Relaxed crystal structures

Cs3CdBr5 (I4/mcm), relaxed in r2SCAN+rVV10:
{"group": "I4/mcm", "cell": {"a": 9.418, "c": 15.828}, "sites": [["Cs", "4a", 0, 0, 0.25], ["Cs", "8h", 0.6527, 0.1527, 0], ["Cd", "4b", 0, 0.5, 0.25], ["Br", "4c", 0, 0, 0], ["Br", "16l", 0.155, 0.655, 0.1511]]}

RbYbBr3 (Pnma), relaxed in r2SCAN+rVV10:
{"group": "Pnma", "cell": {"a": 8.016, "b": 11.112, "c": 7.631}, "sites": [["Rb", "4c", 0.0715, 0.25, 0.9766], ["Yb", "4b", 0, 0, 0.5], ["Br", "4c", 0.4872, 0.25, 0.0842], ["Br", "8d", 0.302, 0.0422, 0.6931]]}

CsRbBr2 (P4/mmm), relaxed in r2SCAN+rVV10:
{"group": "P4/mmm", "cell": {"a": 4.164, "c": 8.364}, "sites": [["Rb", "1a", 0, 0, 0], ["Cs", "1b", 0, 0, 0.5], ["Br", "2h", 0.5, 0.5, 0.239]]}

RbBa2Br5 (I4/mcm), relaxed in r2SCAN+rVV10:
{"group": "I4/mcm", "cell": {"a": 8.906, "c": 14.131}, "sites": [["Rb", "4a", 0, 0, 0.25], ["Ba", "8h", 0.1559, 0.6559, 0], ["Br", "4c", 0, 0, 0], ["Br", "16l", 0.1476, 0.6476, 0.3594]]}

Rb2RaBr4 (I-42d), relaxed in r2SCAN+rVV10:
{"group": "I-42d", "cell": {"a": 10.029, "c": 10.081}, "sites": [["Ra", "4a", 0, 0, 0], ["Rb", "8d", 0.3833, 0.25, 0.125], ["Br", "16e", 0.0725, 0.3234, 0.9562]]}

Cs3RbBr4 (Im-3m), relaxed in r2SCAN+rVV10:
{"group": "Im-3m", "cell": {"a": 8.446}, "sites": [["Rb", "2a", 0, 0, 0], ["Cs", "6b", 0, 0.5, 0.5], ["Br", "8c", 0.25, 0.25, 0.25]]}

Cs4RbBr5 (R-3m), relaxed in r2SCAN+rVV10:
{"group": "R-3m", "cell": {"a": 5.98, "c": 36.624}, "sites": [["Rb", "3a", 0, 0, 0], ["Cs", "6c", 0, 0, 0.2005], ["Cs", "6c", 0, 0, 0.3995], ["Br", "6c", 0, 0, 0.0984], ["Br", "6c", 0, 0, 0.3013], ["Br", "3b", 0, 0, 0.5]]}

RbBaBr3 (Pnma), relaxed in r2SCAN+rVV10:
{"group": "Pnma", "cell": {"a": 8.788, "b": 11.694, "c": 8.031}, "sites": [["Rb", "4c", 0.0878, 0.25, 0.9654], ["Ba", "4b", 0, 0, 0.5], ["Br", "4c", 0.4398, 0.25, 0.144], ["Br", "8d", 0.3089, 0.0714, 0.6802]]}

Rb3AcBr6 (P21/c), relaxed in r2SCAN+rVV10:
{"group": "P2_1/n", "cell": {"a": 8.035, "b": 8.856, "c": 11.496, "beta": 94.44}, "sites": [["Ac", "2a", 0, 0, 0], ["Rb", "2d", 0, 0, 0.5], ["Rb", "4e", 0.538, 0.9115, 0.2399], ["Br", "4e", 0.1538, 0.0699, 0.2424], ["Br", "4e", 0.6922, 0.1732, 0.0569], ["Br", "4e", 0.1623, 0.2864, 0.9167]]}
